Relaxed surfaces of Nb2VSe8S (P21/m)

Miller indices refer to the conventional cell with roughly a = 9.9 Å, b = 3.5 Å, c = 15.4 Å, beta = 108.5°. A slab's termination, or an adsorbate's site, needn't be the most stable one. Unless it was free, the lattice is the bulk crystal's, which may come from another functional.

A (001) slab (16 Nb, 8 S, 64 Se and 8 V atoms), relaxed in r2SCAN+D4 with the first 32 atoms held:
96
Lattice="10.022 0 0 -0.0018 13.9468 0 0 0 27.5261" pbc="T T F"
Se 1.949 2.594 11.903
Se 1.953 6.102 11.907
Se 1.948 9.568 11.903
Se 1.952 13.075 11.907
Se 8.412 2.606 12.341
Se 8.409 6.086 12.341
Se 8.411 9.58 12.341
Se 8.408 13.06 12.341
Se 5.63 0.86 12.51
Se 5.628 4.345 12.509
Se 5.629 7.833 12.51
Se 5.627 11.318 12.509
Nb 0.263 0.859 12.963
Nb 0.269 4.348 12.954
Nb 0.262 7.832 12.963
Nb 0.268 11.321 12.954
Nb 6.475 2.603 14.276
Nb 6.474 6.088 14.276
Nb 6.474 9.577 14.276
Nb 6.473 13.062 14.276
Se 1.19 2.605 14.706
Se 1.189 6.088 14.707
Se 1.189 9.578 14.706
Se 1.188 13.062 14.707
Se 4.538 0.859 14.775
Se 4.537 4.346 14.775
Se 4.537 7.832 14.775
Se 4.536 11.319 14.775
Se 8.328 0.859 15.022
Se 8.329 4.346 15.021
Se 8.327 7.833 15.022
Se 8.328 11.32 15.021
Se 9.818 2.598 7.43
Se 6.583 6.095 7.422
Se 9.817 9.571 7.43
Se 6.582 13.069 7.422
Se 6.525 2.613 7.468
Se 9.818 6.1 7.464
Se 6.524 9.587 7.468
Se 9.817 13.074 7.464
S 2.557 0.858 7.705
S 2.506 4.349 7.737
S 2.556 7.832 7.705
S 2.505 11.323 7.737
V 8.241 0.895 8.37
V 8.256 4.325 8.368
V 8.24 7.868 8.37
V 8.255 11.299 8.368
V 1.731 2.572 9.251
V 1.735 6.122 9.255
V 1.73 9.546 9.251
V 1.734 13.095 9.255
Se 3.652 0.861 9.565
S 7.037 2.614 9.608
Se 3.616 4.347 9.583
S 7.052 6.091 9.568
Se 3.651 7.834 9.564
S 7.036 9.587 9.608
Se 3.615 11.32 9.582
S 7.051 13.065 9.568
Se 0.061 0.859 10.147
Se 0.098 4.344 10.133
Se 0.06 7.832 10.147
Se 0.097 11.317 10.133
Se 6.51 2.603 17.014
Se 6.509 6.089 17.013
Se 6.509 9.576 17.014
Se 6.508 13.062 17.013
Se 3.583 0.859 17.266
Se 0.262 2.603 17.288
Se 3.583 4.346 17.266
Se 0.263 6.089 17.285
Se 3.582 7.832 17.266
Se 0.261 9.577 17.288
Se 3.582 11.319 17.266
Se 0.262 13.063 17.285
Nb 8.357 0.859 17.79
Nb 8.357 4.347 17.79
Nb 8.356 7.832 17.79
Nb 8.356 11.32 17.79
Nb 4.524 2.603 18.994
Nb 4.523 6.089 18.993
Nb 4.523 9.576 18.994
Nb 4.522 13.063 18.993
Se 9.183 2.603 19.555
Se 9.182 6.09 19.555
Se 9.182 9.576 19.555
Se 9.181 13.063 19.555
Se 6.398 0.859 19.729
Se 6.398 4.346 19.73
Se 6.397 7.833 19.729
Se 6.397 11.319 19.73
Se 3.268 0.861 20.397
Se 3.268 4.348 20.397
Se 3.267 7.835 20.397
Se 3.267 11.322 20.397

A (001) slab (16 Nb, 8 S, 64 Se and 8 V atoms, net moment 0.3 μB), relaxed in r2SCAN+D4 with the first 40 atoms held:
96
Lattice="10.022 0 0 -0.0018 13.9468 0 0 0 29.3913" pbc="T T F"
Se 8.412 2.606 12.341
Se 8.409 6.086 12.341
Se 8.411 9.58 12.341
Se 8.408 13.06 12.341
Se 5.63 0.86 12.51
Se 5.628 4.345 12.509
Se 5.629 7.833 12.51
Se 5.627 11.318 12.509
Nb 0.263 0.859 12.963
Nb 0.269 4.348 12.954
Nb 0.262 7.832 12.963
Nb 0.268 11.321 12.954
Nb 6.475 2.603 14.276
Nb 6.474 6.088 14.276
Nb 6.474 9.577 14.276
Nb 6.473 13.062 14.276
Se 1.19 2.605 14.706
Se 1.189 6.088 14.707
Se 1.189 9.578 14.706
Se 1.188 13.062 14.707
Se 4.538 0.859 14.775
Se 4.537 4.346 14.775
Se 4.537 7.832 14.775
Se 4.536 11.319 14.775
Se 8.328 0.859 15.022
Se 8.329 4.346 15.021
Se 8.327 7.833 15.022
Se 8.328 11.32 15.021
Se 6.507 2.603 17.017
Se 6.506 6.089 17.019
Se 6.507 9.576 17.017
Se 6.505 13.063 17.019
Se 3.623 0.857 17.333
Se 0.275 2.603 17.264
Se 3.623 4.347 17.332
Se 0.275 6.09 17.264
Se 3.622 7.831 17.333
Se 0.275 9.577 17.264
Se 3.622 11.321 17.332
Se 0.274 13.063 17.264
Se 9.976 2.403 7.183
Se 9.974 9.753 7.164
Se 9.716 6.1 7.254
Se 6.65 13.052 7.32
Se 6.572 2.612 7.435
Se 6.58 9.554 7.441
Se 9.912 13.067 7.457
S 2.641 0.848 7.747
S 2.489 4.344 7.718
S 2.533 7.826 7.687
S 2.578 11.326 7.781
S 7.688 6.078 8.187
V 8.259 0.853 8.346
V 8.606 8.293 8.345
V 8.279 11.316 8.341
V 8.606 3.868 8.366
V 1.742 2.551 9.248
V 1.722 6.113 9.274
V 1.734 9.555 9.254
V 1.792 13.097 9.301
Se 3.619 4.36 9.548
Se 3.651 7.814 9.529
S 7.018 13.053 9.489
Se 3.699 0.879 9.625
S 7.108 2.601 9.589
S 7.126 9.571 9.59
Se 3.658 11.299 9.642
Se 0.14 11.343 10.141
Se 0.101 0.828 10.163
Se 0.136 4.367 10.179
Se 0.096 7.817 10.198
Se 1.992 2.596 11.927
Se 2.019 6.099 11.943
Se 1.993 9.572 11.927
Se 2.007 13.074 11.961
Nb 8.366 0.855 17.779
Nb 8.361 4.349 17.788
Nb 8.367 7.838 17.785
Nb 8.371 11.323 17.781
Nb 4.592 6.133 19.022
Nb 4.571 9.58 19.044
Nb 4.591 13.033 19.017
Nb 4.558 2.636 19.058
Se 9.205 2.603 19.543
Se 9.219 6.092 19.541
Se 9.233 9.581 19.537
Se 9.202 13.07 19.549
Se 6.46 11.309 19.742
Se 6.431 0.822 19.758
Se 6.427 4.383 19.786
Se 6.462 7.857 19.768
Se 3.022 4.518 20.146
Se 3.019 0.936 20.338
Se 3.356 7.924 20.488
Se 3.347 11.429 20.478
Se 4.365 2.252 21.7
